Relaxed point defects in Mg7H12F2 (P21/c)

Each is one defect in a periodic cell, named by the atoms that it adds and removes. Nearby atoms may have rearranged, and its site needn't be the most stable one. Unless it was free, the lattice is the bulk crystal's, which may come from another functional.

One H vacancy (F24H143Mg84, charge +1), relaxed in r2SCAN:
251
Lattice="-8.0928 0 -9.9796 0 -13.5505 0 -10.9263 0 9.9979" pbc="T T T"
Mg -8.094 -0.014 -9.968
H -8.483 -12.717 -8.26
H -8.455 -8.173 -8.265
H -8.483 -3.675 -8.273
Mg -9.713 -11.333 -7.767
Mg -9.733 -6.804 -7.842
Mg -9.744 -2.296 -7.845
Mg -7.158 -9.058 -7.124
Mg -7.165 -4.547 -7.121
Mg -7.161 -0.043 -7.117
H -8.406 -10.451 -6.669
H -8.425 -5.929 -6.696
H -8.427 -1.413 -6.701
H -10.102 -12.181 -6.09
H -10.105 -7.661 -6.126
H -10.113 -3.135 -6.125
H -5.826 -9.934 -5.984
H -5.826 -5.41 -5.973
H -5.818 -0.881 -5.961
Mg -11.429 -13.539 -5.68
Mg -11.424 -9.011 -5.674
Mg -11.428 -4.499 -5.685
H -7.499 -12.685 -5.408
H -7.514 -8.178 -5.422
H -7.516 -3.653 -5.417
H -12.73 -10.401 -5.262
H -12.739 -5.881 -5.257
H -12.734 -1.359 -5.255
Mg -8.795 -11.292 -4.958
Mg -8.808 -6.773 -4.986
Mg -8.799 -2.248 -4.994
H -4.84 -12.144 -4.753
H -4.866 -7.697 -4.724
H -4.888 -3.132 -4.701
H -10.099 -5.378 -4.558
H -10.088 -0.857 -4.555
H -10.086 -9.896 -4.549
Mg -6.163 -13.539 -4.29
Mg -6.194 -9.056 -4.308
Mg -6.191 -4.538 -4.292
H -11.772 -12.656 -3.999
H -11.779 -8.142 -3.997
H -11.784 -3.627 -4.001
Mg -3.489 -11.136 -3.806
H -7.473 -10.424 -3.839
H -7.499 -5.9 -3.85
H -7.483 -1.369 -3.813
Mg -13.098 -11.31 -3.568
Mg -13.105 -6.795 -3.567
Mg -3.594 -6.788 -3.571
Mg -13.099 -2.278 -3.56
Mg -3.575 -2.278 -3.569
H -9.148 -12.157 -3.259
H -9.181 -7.628 -3.278
H -9.213 -3.117 -3.3
H -14.403 -9.954 -3.132
H -4.866 -10.023 -3.116
H -14.401 -5.435 -3.125
H -4.885 -5.426 -3.128
H -14.398 -0.917 -3.13
H -4.825 -0.83 -3.074
Mg -10.448 -13.522 -2.851
Mg -10.464 -4.504 -2.855
Mg -10.449 -9.004 -2.849
F -16.071 -12.656 -2.573
F -6.54 -8.152 -2.582
F -16.071 -8.142 -2.571
F -16.069 -3.626 -2.566
F -6.581 -3.638 -2.564
F -6.469 -12.627 -2.533
F -2.313 -10.461 -2.395
F -11.76 -10.405 -2.412
F -11.774 -5.891 -2.409
F -2.248 -5.9 -2.415
F -11.762 -1.367 -2.408
F -2.237 -1.371 -2.418
Mg -7.86 -11.258 -2.119
Mg -7.872 -6.76 -2.133
Mg -7.958 -2.3 -2.129
H -13.431 -12.21 -1.856
H -13.437 -7.696 -1.857
H -3.91 -7.718 -1.861
H -13.434 -3.174 -1.851
H -3.959 -3.137 -1.847
H -9.132 -9.883 -1.706
H -9.137 -5.367 -1.711
H -9.143 -0.863 -1.702
Mg -14.73 -9.049 -1.42
Mg -5.219 -9.047 -1.412
Mg -14.727 -4.531 -1.412
Mg -5.236 -4.543 -1.415
Mg -14.73 -0.016 -1.42
Mg -5.417 -0.241 -1.345
H -10.814 -12.669 -1.132
H -1.394 -12.657 -1.131
H -10.821 -8.155 -1.131
H -1.338 -8.205 -1.123
H -10.822 -3.643 -1.135
H -1.317 -3.648 -1.14
H -16.066 -10.394 -0.991
H -6.539 -10.38 -0.981
H -16.047 -5.875 -0.975
H -6.54 -5.9 -0.985
H -6.655 -1.475 -0.955
H -16.058 -1.36 -0.977
Mg -12.138 -11.316 -0.69
Mg -12.148 -6.806 -0.691
Mg -2.627 -6.797 -0.689
Mg -12.138 -2.287 -0.688
Mg -2.612 -2.293 -0.701
Mg -2.4 -11.14 -0.564
H -8.196 -12.176 -0.43
H -17.764 -12.147 -0.427
H -17.721 -7.614 -0.428
H -8.22 -7.648 -0.427
H -8.266 -3.154 -0.412
H -17.743 -3.112 -0.417
H -3.915 -10.004 -0.284
H -13.446 -9.934 -0.265
H -13.445 -5.418 -0.255
H -3.935 -5.415 -0.271
H -13.445 -0.903 -0.262
H -3.914 -0.839 -0.331
Mg -18.964 -8.984 0.025
Mg -9.523 -9.037 0.006
Mg -9.54 -4.548 0.013
Mg -9.53 -0.01 0.01
H -5.535 -12.615 0.174
H -15.096 -12.655 0.268
H -5.565 -8.155 0.269
H -15.095 -8.135 0.269
H -15.095 -3.62 0.279
H -5.612 -3.634 0.273
H -10.798 -10.445 0.432
H -10.811 -5.933 0.434
H -1.286 -5.933 0.424
H -10.808 -1.41 0.44
H -1.309 -1.389 0.425
H -1.174 -10.38 0.549
Mg -16.408 -11.276 0.681
Mg -6.899 -11.253 0.695
Mg -6.9 -6.759 0.7
Mg -16.384 -6.741 0.712
Mg -6.959 -2.303 0.731
Mg -16.4 -2.242 0.709
H -12.487 -12.191 0.996
H -2.932 -12.145 0.989
H -12.485 -7.671 0.995
H -2.973 -7.69 0.985
H -12.488 -3.158 1
H -3 -3.139 0.981
H -8.215 -9.921 1.144
H -8.217 -5.408 1.15
H -8.225 -0.904 1.144
H -17.694 -9.901 1.153
H -17.717 -5.401 1.155
H -17.727 -0.895 1.158
Mg -13.804 -13.545 1.421
Mg -4.274 -13.508 1.403
Mg -13.806 -9.016 1.417
Mg -4.298 -9.02 1.443
Mg -13.805 -4.502 1.434
Mg -4.305 -4.507 1.422
H -9.892 -12.708 1.72
H -9.898 -8.195 1.721
H -9.899 -3.687 1.728
H -15.109 -10.383 1.839
H -5.577 -10.401 1.842
H -5.605 -1.337 1.807
H -15.102 -5.853 1.877
H -5.598 -5.874 1.857
H -15.109 -1.343 1.878
Mg -11.159 -11.323 2.136
Mg -11.153 -6.804 2.136
Mg -11.156 -2.297 2.145
F -16.791 -12.196 2.398
F -7.252 -12.201 2.398
F -16.764 -7.668 2.428
F -7.262 -7.685 2.415
F -16.778 -3.148 2.436
F -7.271 -3.169 2.456
F -12.458 -9.912 2.569
F -2.946 -9.927 2.581
F -12.47 -5.414 2.591
F -2.961 -5.412 2.57
F -12.474 -0.901 2.587
F -2.958 -0.884 2.563
Mg -8.588 -9.068 2.865
Mg -8.592 -4.564 2.878
Mg -8.581 -0.034 2.862
H -14.143 -12.637 3.143
H -4.618 -12.631 3.111
H -14.126 -8.101 3.126
H -4.631 -8.127 3.138
H -4.63 -3.598 3.127
H -14.141 -3.605 3.159
H -9.853 -10.45 3.291
H -9.847 -5.942 3.289
H -9.845 -1.417 3.295
Mg -15.455 -11.277 3.509
Mg -5.93 -11.285 3.571
Mg -15.433 -6.756 3.583
Mg -5.934 -6.767 3.573
Mg -15.439 -2.245 3.589
Mg -5.921 -2.239 3.573
H -11.548 -12.17 3.865
H -11.51 -7.646 3.87
H -11.533 -3.137 3.874
H -7.255 -9.942 4.002
H -7.261 -5.43 4.016
H -7.244 -0.894 4
Mg -12.848 -13.536 4.3
Mg -12.81 -8.96 4.269
Mg -12.839 -4.499 4.312
H -8.934 -12.695 4.566
H -14.14 -10.325 4.585
H -8.94 -8.184 4.569
H -8.945 -3.675 4.581
H -14.141 -5.891 4.744
H -14.16 -1.341 4.758
Mg -10.223 -11.298 4.992
Mg -10.208 -6.769 5.005
Mg -10.221 -2.266 5.002
H -6.288 -12.199 5.253
H -6.295 -7.682 5.258
H -6.292 -3.154 5.26
H -11.56 -9.923 5.444
H -11.507 -5.38 5.435
H -11.525 -0.84 5.434
Mg -7.602 -9.059 5.689
Mg -7.594 -4.537 5.694
Mg -7.597 -0.025 5.689
H -13.261 -12.643 6.034
H -13.226 -8.187 6.002
H -13.2 -3.632 6.002
H -8.939 -10.406 6.137
H -8.916 -5.893 6.14
H -8.93 -1.368 6.141
H -10.634 -12.127 6.716
H -10.609 -7.627 6.721
H -10.613 -3.092 6.721
Mg -11.852 -13.529 7.135
Mg -11.867 -9.011 7.139
Mg -11.857 -4.5 7.138
Mg -9.292 -11.263 7.849
Mg -9.274 -6.73 7.853
Mg -9.289 -2.231 7.861
H -10.596 -9.91 8.3
H -10.549 -5.365 8.284
H -10.566 -0.83 8.294
Mg -10.926 -4.522 9.995

One H vacancy (F24H143Mg84, charge -1), relaxed in r2SCAN:
251
Lattice="-8.0928 0 -9.9796 0 -13.5505 0 -10.9263 0 9.9979" pbc="T T T"
H -8.459 -12.709 -8.26
H -8.471 -8.193 -8.268
H -8.465 -3.681 -8.263
Mg -9.744 -11.321 -7.876
Mg -9.731 -6.807 -7.845
Mg -9.727 -2.291 -7.844
Mg -7.159 -9.07 -7.125
Mg -7.16 -4.551 -7.123
Mg -7.158 -0.029 -7.12
H -8.429 -10.449 -6.708
H -8.418 -5.936 -6.7
H -8.418 -1.425 -6.699
H -10.11 -12.167 -6.127
H -10.105 -7.65 -6.115
H -10.101 -3.144 -6.115
H -5.831 -9.918 -5.99
H -5.828 -5.416 -5.988
H -5.832 -0.908 -5.994
Mg -11.42 -13.524 -5.682
Mg -11.418 -9.01 -5.676
Mg -11.416 -4.491 -5.673
H -7.52 -12.704 -5.419
H -7.517 -8.176 -5.42
H -7.514 -3.67 -5.419
H -12.728 -10.389 -5.238
H -12.726 -5.873 -5.239
H -12.726 -1.366 -5.239
Mg -8.798 -11.297 -4.996
Mg -8.795 -6.775 -4.984
Mg -8.795 -2.261 -4.98
H -4.892 -12.198 -4.743
H -4.881 -7.651 -4.736
H -4.857 -3.184 -4.745
H -10.088 -9.886 -4.555
H -10.091 -0.857 -4.553
H -10.084 -5.37 -4.548
Mg -6.178 -9.048 -4.295
Mg -6.172 -4.541 -4.296
Mg -6.165 -0.032 -4.292
H -11.782 -12.663 -3.99
H -11.773 -8.135 -3.987
H -11.771 -3.621 -3.986
H -7.507 -10.407 -3.852
H -7.492 -5.896 -3.85
H -7.496 -1.384 -3.873
Mg -13.091 -11.307 -3.558
Mg -13.089 -6.786 -3.557
Mg -3.587 -6.796 -3.567
Mg -13.092 -2.271 -3.56
Mg -3.595 -2.269 -3.572
Mg -3.626 -11.379 -3.466
H -9.213 -12.115 -3.277
H -9.179 -7.615 -3.269
H -9.165 -3.09 -3.256
H -4.878 -9.884 -3.185
H -4.911 -0.962 -3.17
H -14.383 -9.937 -3.117
H -14.386 -5.424 -3.121
H -4.883 -5.435 -3.131
H -14.387 -0.911 -3.118
Mg -10.437 -13.521 -2.851
Mg -10.431 -9.006 -2.851
Mg -10.424 -4.477 -2.846
F -16.061 -12.658 -2.559
F -6.63 -12.696 -2.592
F -16.059 -8.136 -2.559
F -6.55 -8.143 -2.561
F -16.059 -3.627 -2.563
F -6.542 -3.619 -2.58
F -11.752 -10.398 -2.405
F -2.216 -10.37 -2.423
F -11.751 -5.874 -2.403
F -2.25 -5.871 -2.414
F -11.753 -1.369 -2.404
F -2.237 -1.395 -2.418
Mg -7.872 -11.269 -2.13
Mg -7.855 -6.746 -2.124
Mg -7.804 -2.172 -2.126
H -3.916 -7.688 -1.858
H -3.899 -3.196 -1.864
H -13.428 -12.2 -1.844
H -13.425 -7.679 -1.843
H -13.425 -3.171 -1.846
H -9.131 -9.877 -1.704
H -9.125 -5.361 -1.705
H -9.129 -0.837 -1.709
Mg -5.031 -13.331 -1.49
Mg -5.188 -9.106 -1.435
Mg -14.723 -9.048 -1.405
Mg -14.723 -4.532 -1.408
Mg -5.21 -4.525 -1.417
Mg -14.724 -0.014 -1.404
H -10.818 -12.675 -1.126
H -1.241 -12.665 -1.113
H -10.811 -8.153 -1.126
H -1.286 -8.128 -1.142
H -10.811 -3.636 -1.124
H -1.302 -3.633 -1.135
H -16.035 -10.396 -0.974
H -6.55 -10.404 -0.979
H -16.04 -5.884 -0.979
H -6.54 -5.865 -0.978
H -16.035 -1.371 -0.977
H -6.485 -1.314 -0.993
Mg -2.73 -11.396 -0.753
Mg -12.123 -11.314 -0.684
Mg -12.115 -6.793 -0.682
Mg -2.626 -6.802 -0.695
Mg -12.122 -2.281 -0.682
Mg -2.637 -2.271 -0.685
H -17.703 -12.153 -0.407
H -8.241 -12.133 -0.415
H -17.732 -7.639 -0.413
H -8.229 -7.622 -0.419
H -17.722 -3.123 -0.417
H -8.203 -3.096 -0.428
H -13.428 -9.923 -0.255
H -13.431 -5.413 -0.258
H -3.929 -5.419 -0.26
H -13.429 -0.898 -0.256
H -3.913 -9.873 -0.227
H -3.948 -0.944 -0.227
Mg -9.494 -13.549 0.005
Mg -0.028 -9.061 -0.001
Mg -9.493 -9.038 0.008
Mg -9.479 -4.502 0
Mg -0.008 -4.514 -0.002
Mg -19.008 -0.003 0.016
H -15.081 -12.652 0.279
H -5.616 -12.681 0.336
H -15.083 -8.131 0.278
H -5.588 -8.129 0.267
H -15.086 -3.624 0.275
H -5.565 -3.614 0.276
H -1.313 -10.451 0.403
H -10.794 -10.43 0.442
H -10.787 -5.91 0.441
H -1.284 -5.918 0.432
H -10.788 -1.405 0.438
H -1.271 -1.419 0.436
Mg -16.391 -11.267 0.716
Mg -6.873 -11.29 0.709
Mg -16.404 -6.758 0.705
Mg -6.875 -6.761 0.7
Mg -16.398 -2.237 0.708
Mg -6.838 -2.188 0.68
H -12.478 -12.184 0.995
H -2.978 -12.198 1.022
H -12.479 -7.665 0.998
H -2.974 -7.65 1.004
H -12.476 -3.158 0.995
H -2.952 -3.175 1.001
H -17.713 -9.914 1.149
H -8.197 -9.919 1.149
H -17.711 -5.399 1.148
H -8.197 -5.4 1.147
H -17.704 -0.884 1.153
H -8.197 -0.873 1.151
Mg -13.8 -13.536 1.436
Mg -4.285 -13.545 1.411
Mg -13.8 -9.019 1.437
Mg -4.294 -9.01 1.424
Mg -13.8 -4.504 1.432
Mg -4.284 -4.505 1.427
H -9.89 -12.711 1.719
H -9.884 -8.192 1.721
H -9.883 -3.675 1.715
H -15.095 -10.378 1.877
H -5.602 -10.363 1.888
H -15.097 -5.868 1.862
H -5.589 -5.857 1.875
H -15.09 -1.359 1.861
H -5.58 -1.347 1.901
Mg -11.142 -11.323 2.145
Mg -11.138 -6.807 2.145
Mg -11.138 -2.295 2.141
F -16.763 -12.187 2.432
F -7.273 -12.178 2.448
F -16.768 -7.672 2.424
F -7.261 -7.664 2.431
F -16.768 -3.162 2.423
F -7.25 -3.137 2.403
F -12.458 -9.925 2.585
F -2.957 -9.92 2.588
F -12.459 -5.414 2.581
F -2.953 -5.416 2.594
F -12.455 -0.902 2.575
F -2.953 -0.905 2.591
Mg -8.568 -9.071 2.868
Mg -8.561 -4.534 2.856
Mg -8.578 -0.031 2.87
H -14.126 -12.642 3.132
H -14.131 -8.119 3.143
H -14.132 -3.611 3.132
H -4.633 -12.649 3.157
H -4.625 -8.114 3.15
H -4.627 -3.612 3.15
H -9.829 -10.449 3.294
H -9.827 -5.925 3.289
H -9.832 -1.421 3.287
Mg -15.427 -11.283 3.611
Mg -5.916 -11.279 3.581
Mg -15.433 -6.762 3.584
Mg -5.919 -6.758 3.58
Mg -15.434 -2.248 3.582
Mg -5.92 -2.241 3.576
H -11.506 -12.18 3.849
H -11.523 -7.66 3.86
H -11.514 -3.149 3.858
H -7.236 -9.922 4.023
H -7.235 -5.402 4.011
H -7.245 -0.896 4.019
Mg -12.826 -13.537 4.302
Mg -12.853 -9.037 4.321
Mg -12.839 -4.497 4.306
H -8.933 -12.698 4.576
H -8.924 -8.171 4.57
H -8.923 -3.654 4.562
H -14.144 -5.876 4.734
H -14.13 -1.384 4.72
H -14.145 -10.409 4.767
Mg -10.227 -11.298 5.011
Mg -10.222 -6.776 5
Mg -10.224 -2.249 5.007
H -6.293 -12.184 5.275
H -6.29 -7.664 5.274
H -6.289 -3.156 5.268
H -11.483 -9.872 5.426
H -11.501 -5.373 5.434
H -11.495 -0.862 5.444
Mg -7.599 -9.057 5.7
Mg -7.6 -4.535 5.693
Mg -7.6 -0.021 5.698
H -13.156 -12.651 5.939
H -13.175 -8.118 5.983
H -13.189 -3.624 5.984
H -8.906 -10.412 6.142
H -8.907 -5.894 6.137
H -8.896 -1.391 6.136
H -10.596 -12.135 6.719
H -10.589 -7.615 6.711
H -10.583 -3.117 6.708
Mg -11.853 -8.997 7.137
Mg -11.866 -4.474 7.141
Mg -11.915 -13.485 7.161
Mg -9.294 -11.269 7.868
Mg -9.295 -6.749 7.864
Mg -9.29 -2.226 7.858
H -10.521 -9.858 8.279
H -10.543 -5.359 8.281
H -10.541 -0.85 8.272

One H vacancy (F24H143Mg84, atomic moments summing to 0.2 μB), relaxed in r2SCAN:
251
Lattice="-8.0928 0 -9.9796 0 -13.5505 0 -10.9263 0 9.9979" pbc="T T T"
Mg -8.092 -0.007 -9.976
H -8.471 -12.708 -8.265
H -8.473 -8.193 -8.267
H -8.472 -3.678 -8.267
Mg -9.732 -11.324 -7.832
Mg -9.734 -6.807 -7.843
Mg -9.733 -2.294 -7.843
Mg -7.161 -9.067 -7.123
Mg -7.16 -4.549 -7.122
Mg -7.162 -0.034 -7.121
H -8.421 -10.45 -6.696
H -8.421 -5.934 -6.699
H -8.421 -1.419 -6.699
H -10.104 -12.176 -6.116
H -10.106 -7.658 -6.121
H -10.104 -3.143 -6.121
H -5.828 -9.928 -5.981
H -5.829 -5.415 -5.978
H -5.828 -0.897 -5.979
Mg -11.423 -13.531 -5.678
Mg -11.424 -9.012 -5.675
Mg -11.422 -4.495 -5.677
H -7.513 -12.695 -5.418
H -7.516 -8.177 -5.42
H -7.514 -3.662 -5.418
H -12.731 -10.394 -5.247
H -12.73 -5.878 -5.248
H -12.73 -1.362 -5.247
Mg -8.801 -11.294 -4.982
Mg -8.802 -6.775 -4.985
Mg -8.799 -2.258 -4.985
H -4.874 -12.183 -4.741
H -4.873 -7.676 -4.724
H -4.874 -3.157 -4.723
H -10.089 -9.89 -4.553
H -10.088 -5.373 -4.553
H -10.087 -0.857 -4.554
Mg -6.187 -9.054 -4.296
Mg -6.18 -4.54 -4.294
Mg -6.175 -0.016 -4.296
H -11.774 -12.656 -3.994
H -11.774 -8.137 -3.992
H -11.773 -3.621 -3.993
H -7.49 -1.376 -3.85
H -7.499 -10.409 -3.849
H -7.496 -5.895 -3.849
Mg -13.095 -11.309 -3.56
Mg -3.586 -11.299 -3.596
Mg -13.095 -6.788 -3.559
Mg -3.588 -6.79 -3.568
Mg -13.096 -2.273 -3.56
Mg -3.584 -2.276 -3.57
H -9.184 -12.133 -3.271
H -9.181 -7.619 -3.273
H -9.179 -3.1 -3.272
H -4.887 -9.958 -3.136
H -14.394 -9.948 -3.122
H -14.394 -5.43 -3.122
H -4.884 -5.431 -3.13
H -14.394 -0.913 -3.122
H -4.868 -0.897 -3.133
Mg -10.441 -13.52 -2.85
Mg -10.443 -9.003 -2.849
Mg -10.44 -4.484 -2.85
F -16.065 -12.655 -2.565
F -6.559 -12.653 -2.575
F -16.065 -8.141 -2.564
F -6.552 -8.141 -2.572
F -16.066 -3.626 -2.564
F -6.554 -3.625 -2.572
F -11.758 -10.401 -2.405
F -2.26 -10.411 -2.41
F -11.758 -5.877 -2.405
F -2.25 -5.883 -2.413
F -11.758 -1.364 -2.405
F -2.238 -1.382 -2.416
Mg -7.872 -11.258 -2.126
Mg -7.869 -6.746 -2.126
Mg -7.865 -2.224 -2.129
H -3.915 -7.701 -1.858
H -3.921 -3.171 -1.856
H -13.429 -12.205 -1.847
H -13.427 -7.687 -1.847
H -13.428 -3.172 -1.847
H -9.134 -9.877 -1.704
H -9.129 -5.359 -1.705
H -9.129 -0.843 -1.705
Mg -5.219 -9.062 -1.417
Mg -14.725 -9.048 -1.411
Mg -14.727 -4.532 -1.409
Mg -5.217 -4.532 -1.416
Mg -14.727 -0.015 -1.41
Mg -5.21 -0.003 -1.42
H -10.814 -12.669 -1.128
H -1.316 -12.675 -1.13
H -10.815 -8.151 -1.128
H -1.311 -8.16 -1.136
H -10.813 -3.634 -1.128
H -1.306 -3.641 -1.134
H -16.05 -10.396 -0.977
H -6.547 -10.393 -0.98
H -16.048 -5.882 -0.975
H -6.537 -5.881 -0.983
H -16.047 -1.364 -0.976
H -6.53 -1.357 -0.986
Mg -12.132 -11.316 -0.684
Mg -2.616 -11.314 -0.673
Mg -12.131 -6.795 -0.684
Mg -2.625 -6.798 -0.691
Mg -12.131 -2.282 -0.685
Mg -2.62 -2.284 -0.691
H -8.222 -12.15 -0.422
H -17.737 -12.148 -0.417
H -17.734 -7.633 -0.415
H -8.224 -7.632 -0.423
H -17.733 -3.117 -0.415
H -8.219 -3.112 -0.424
H -13.439 -9.932 -0.255
H -3.932 -9.942 -0.257
H -13.439 -5.415 -0.254
H -3.93 -5.417 -0.263
H -13.439 -0.899 -0.256
H -3.92 -0.892 -0.268
Mg -9.51 -9.035 0.009
Mg 0.002 -9.033 0
Mg -9.506 -4.516 0.007
Mg -0.001 -4.519 0
Mg -9.509 -0.001 0.008
H -15.092 -12.654 0.278
H -5.572 -12.64 0.267
H -15.091 -8.137 0.278
H -5.579 -8.138 0.27
H -15.091 -3.621 0.279
H -5.58 -3.62 0.271
H -10.798 -10.437 0.44
H -1.285 -10.436 0.436
H -10.795 -5.919 0.439
H -1.286 -5.924 0.431
H -10.796 -1.404 0.44
H -1.286 -1.407 0.433
Mg -16.4 -11.272 0.704
Mg -6.889 -11.268 0.702
Mg -16.397 -6.755 0.709
Mg -6.887 -6.758 0.701
Mg -16.398 -2.238 0.708
Mg -6.883 -2.233 0.699
H -12.483 -12.189 1
H -2.963 -12.185 1.008
H -12.481 -7.671 1
H -2.972 -7.674 0.992
H -12.482 -3.157 0.999
H -2.973 -3.158 0.992
H -8.209 -9.918 1.147
H -8.203 -5.4 1.145
H -8.205 -0.883 1.144
H -17.716 -9.918 1.153
H -17.715 -5.402 1.154
H -17.714 -0.886 1.155
Mg -13.803 -13.54 1.432
Mg -4.285 -13.534 1.423
Mg -13.802 -9.018 1.432
Mg -4.298 -9.018 1.431
Mg -13.804 -4.504 1.435
Mg -4.295 -4.504 1.427
H -9.89 -12.709 1.722
H -9.89 -8.193 1.722
H -9.888 -3.676 1.72
H -15.102 -10.38 1.867
H -5.594 -10.378 1.867
H -15.102 -5.864 1.873
H -5.593 -5.864 1.865
H -15.101 -1.348 1.871
H -5.59 -1.343 1.863
Mg -11.151 -11.325 2.143
Mg -11.147 -6.806 2.143
Mg -11.148 -2.295 2.143
F -16.775 -12.19 2.422
F -7.262 -12.188 2.421
F -16.771 -7.674 2.429
F -7.262 -7.674 2.422
F -16.772 -3.153 2.43
F -7.261 -3.15 2.42
F -12.465 -9.926 2.588
F -2.955 -9.924 2.583
F -12.466 -5.413 2.589
F -2.957 -5.413 2.582
F -12.466 -0.901 2.586
F -2.956 -0.9 2.582
Mg -8.578 -9.069 2.867
Mg -8.575 -4.548 2.865
Mg -8.578 -0.033 2.866
H -14.134 -12.638 3.144
H -4.626 -12.64 3.14
H -14.136 -8.123 3.147
H -4.626 -8.12 3.142
H -14.137 -3.607 3.148
H -4.626 -3.605 3.139
H -9.842 -10.451 3.292
H -9.837 -5.934 3.29
H -9.839 -1.417 3.29
Mg -15.437 -11.279 3.571
Mg -5.923 -11.281 3.576
Mg -15.435 -6.763 3.584
Mg -5.926 -6.763 3.577
Mg -15.434 -2.246 3.585
Mg -5.923 -2.243 3.576
H -11.527 -12.175 3.866
H -11.522 -7.658 3.866
H -11.522 -3.143 3.866
H -7.247 -9.933 4.013
H -7.246 -5.414 4.01
H -7.247 -0.897 4.011
Mg -12.839 -13.537 4.306
Mg -12.836 -9.007 4.307
Mg -12.839 -4.497 4.31
H -8.934 -12.696 4.571
H -8.933 -8.181 4.571
H -8.932 -3.661 4.57
H -14.145 -10.392 4.73
H -14.146 -5.882 4.74
H -14.147 -1.364 4.739
Mg -10.22 -11.296 5.002
Mg -10.218 -6.777 5.004
Mg -10.22 -2.259 5.004
H -6.291 -12.191 5.265
H -6.291 -7.674 5.266
H -6.29 -3.157 5.264
H -11.515 -9.898 5.438
H -11.506 -5.377 5.436
H -11.506 -0.853 5.436
Mg -7.598 -9.057 5.695
Mg -7.598 -4.539 5.694
Mg -7.597 -0.023 5.694
H -13.205 -12.661 5.996
H -13.197 -8.147 5.998
H -13.193 -3.627 5.993
H -8.919 -10.411 6.14
H -8.915 -5.895 6.14
H -8.914 -1.377 6.139
H -10.61 -12.132 6.719
H -10.603 -7.623 6.716
H -10.598 -3.104 6.715
Mg -11.87 -13.522 7.143
Mg -11.865 -9.009 7.142
Mg -11.86 -4.487 7.14
Mg -9.289 -11.262 7.86
Mg -9.289 -6.747 7.86
Mg -9.288 -2.228 7.86
H -10.556 -9.882 8.285
H -10.549 -5.363 8.284
H -10.548 -0.84 8.284
